Relaxed crystal structures

BaSnNbN3 (I4mm), relaxed in r2SCAN:
{"group": "I4mm", "cell": {"a": 3.942, "c": 15.255}, "sites": [["Ba", "2a", 0, 0, 0], ["Sn", "2a", 0, 0, 0.2768], ["Nb", "2a", 0, 0, 0.6614], ["N", "2a", 0, 0, 0.5401], ["N", "4b", 0, 0.5, 0.2042]]}

BaSnNbN3 (P4/nmm), relaxed in r2SCAN:
{"group": "P4/nmm", "origin": 2, "cell": {"a": 4.079, "c": 12.488}, "sites": [["Ba", "2c", 0.25, 0.25, 0.8866], ["Sn", "2c", 0.25, 0.25, 0.5973], ["Nb", "2c", 0.25, 0.25, 0.2675], ["N", "2c", 0.25, 0.25, 0.1185], ["N", "4f", 0.75, 0.25, 0.3066]]}

BaSnNbN3 (P21/c), relaxed in r2SCAN:
{"group": "P2_1/c", "cell": {"a": 12.388, "b": 5.814, "c": 5.788, "beta": 90.14}, "sites": [["Ba", "4e", 0.1155, 0.5133, 0.7538], ["Sn", "4e", 0.4126, 0.5509, 0.7257], ["Nb", "4e", 0.271, 0.4786, 0.2573], ["N", "4e", 0.122, 0.4928, 0.2563], ["N", "4e", 0.2987, 0.3073, 0.5726], ["N", "4e", 0.313, 0.7145, -0.0093]]}

BaSnVN3 (P21/c), relaxed in r2SCAN:
{"group": "P2_1/c", "cell": {"a": 12.628, "b": 6.047, "c": 5.535, "beta": 89.03}, "sites": [["Ba", "4e", 0.1113, 0.5645, 0.7528], ["Sn", "4e", 0.3948, 0.5875, 0.7556], ["V", "4e", 0.2501, 0.3999, 0.2492], ["N", "4e", 0.1139, 0.4351, 0.2532], ["N", "4e", 0.2838, 0.3577, 0.5748], ["N", "4e", 0.3035, 0.6375, 0.0934]]}

BaSnNbN3 (P21/c), relaxed in r2SCAN:
{"group": "P2_1/c", "cell": {"a": 7.292, "b": 5.964, "c": 11.382, "beta": 112.73}, "sites": [["Ba", "4e", 0.8146, 0.2769, 0.4347], ["Sn", "4e", 0.5116, 0.7965, 0.4044], ["Nb", "4e", 0.1619, 0.256, 0.2591], ["N", "4e", 0.0207, 0.5035, 0.3039], ["N", "4e", 0.4099, 0.1468, 0.3919], ["N", "4e", 0.2048, 0.3328, 0.1085]]}

BaSnNbN3 (P21/c), relaxed in r2SCAN:
{"group": "P2_1/c", "cell": {"a": 5.631, "b": 13.647, "c": 6.154, "beta": 96.65}, "sites": [["Ba", "4e", 0.1894, 0.8491, 0.6599], ["Sn", "4e", 0.2459, 0.9826, 0.1736], ["Nb", "4e", 0.7122, 0.826, 0.1376], ["N", "4e", 0.8233, 0.7478, 0.3924], ["N", "4e", 0.3703, 0.8405, 0.0994], ["N", "4e", 0.8594, 0.9559, 0.1579]]}

BaSnNbN3 (Pna21), relaxed in r2SCAN:
{"group": "Pna2_1", "cell": {"a": 6.122, "b": 13.895, "c": 5.519}, "sites": [["Ba", "4a", 0.7046, 0.8483, 0.19], ["Sn", "4a", 0.2067, 0.9754, 0.2202], ["Nb", "4a", 0.1433, 0.8236, 0.7163], ["N", "4a", 0.4172, 0.7657, 0.8289], ["N", "4a", 0.1296, 0.8375, 0.3743], ["N", "4a", 0.0689, 0.9475, 0.8679]]}

BaSnNbN3 (P212121), relaxed in r2SCAN:
{"group": "P2_12_12_1", "cell": {"a": 5.815, "b": 14.16, "c": 5.57}, "sites": [["Ba", "4a", 0.9611, 0.8433, 0.4905], ["Sn", "4a", 0.4817, 0.9896, 0.4581], ["Nb", "4a", 0.409, 0.8297, 0.9554], ["N", "4a", 0.6515, 0.7551, 0.1012], ["N", "4a", 0.4809, 0.8568, 0.6297], ["N", "4a", 0.2953, 0.9399, 0.1418]]}

BaSnNbN3 (C2), relaxed in r2SCAN:
{"group": "C2", "cell": {"a": 14.091, "b": 5.454, "c": 6.067, "beta": 98.94}, "sites": [["Ba", "4c", 0.0975, 0.19, 0.262], ["Sn", "4c", 0.2327, 0.2199, 0.7931], ["Nb", "4c", 0.0772, 0.706, 0.7777], ["N", "2a", 0, 0.8076, 0], ["N", "2b", 0, 0.8256, 0.5], ["N", "4c", 0.0898, 0.3585, 0.7911], ["N", "4c", 0.2059, 0.8462, 0.8779]]}

BaSnNbN3 (Cc), relaxed in r2SCAN:
{"group": "Cc", "cell": {"a": 11.532, "b": 7.596, "c": 6.254, "beta": 101.11}, "sites": [["Ba", "4a", 0.84, 0.3031, 0.98], ["Sn", "4a", 0.1805, 0.2505, -0.0761], ["Nb", "4a", -0.0315, 0.1386, 0.5178], ["N", "4a", -0.074, 0.0033, 0.7527], ["N", "4a", 0.1328, 0.2072, 0.5948], ["N", "4a", 0.8586, 0.3338, 0.47]]}

CaSnNbN3 (Cc), relaxed in r2SCAN:
{"group": "Cc", "cell": {"a": 10.48, "b": 6.541, "c": 5.951, "beta": 82.98}, "sites": [["Ca", "4a", 0.84, 0.3104, 0.98], ["Sn", "4a", 0.1522, 0.3366, 0.0104], ["Nb", "4a", -0.0134, 0.17, 0.4334], ["N", "4a", -0.037, 0.0589, 0.7308], ["N", "4a", 0.1503, 0.3435, 0.3927], ["N", "4a", 0.8348, 0.3277, 0.4083]]}

BaSnNbN3 (Pna21), relaxed in r2SCAN+rVV10:
{"group": "Pna2_1", "cell": {"a": 6.04, "b": 13.82, "c": 5.476}, "sites": [["Ba", "4a", 0.7087, 0.8484, 0.19], ["Sn", "4a", 0.2121, 0.9789, 0.2168], ["Nb", "4a", 0.1574, 0.8253, 0.7119], ["N", "4a", 0.4325, 0.7659, 0.8251], ["N", "4a", 0.1461, 0.8384, 0.3666], ["N", "4a", 0.0779, 0.9502, 0.8609]]}

BaSnNbN3 (P21/c), relaxed in r2SCAN+rVV10:
{"group": "P2_1/c", "cell": {"a": 12.235, "b": 5.799, "c": 5.773, "beta": 90.17}, "sites": [["Ba", "4e", 0.1155, 0.5134, 0.7544], ["Sn", "4e", 0.4155, 0.5506, 0.7266], ["Nb", "4e", 0.2729, 0.4789, 0.2577], ["N", "4e", 0.1218, 0.4926, 0.2567], ["N", "4e", 0.3008, 0.3072, 0.5726], ["N", "4e", 0.3147, 0.7149, -0.0098]]}
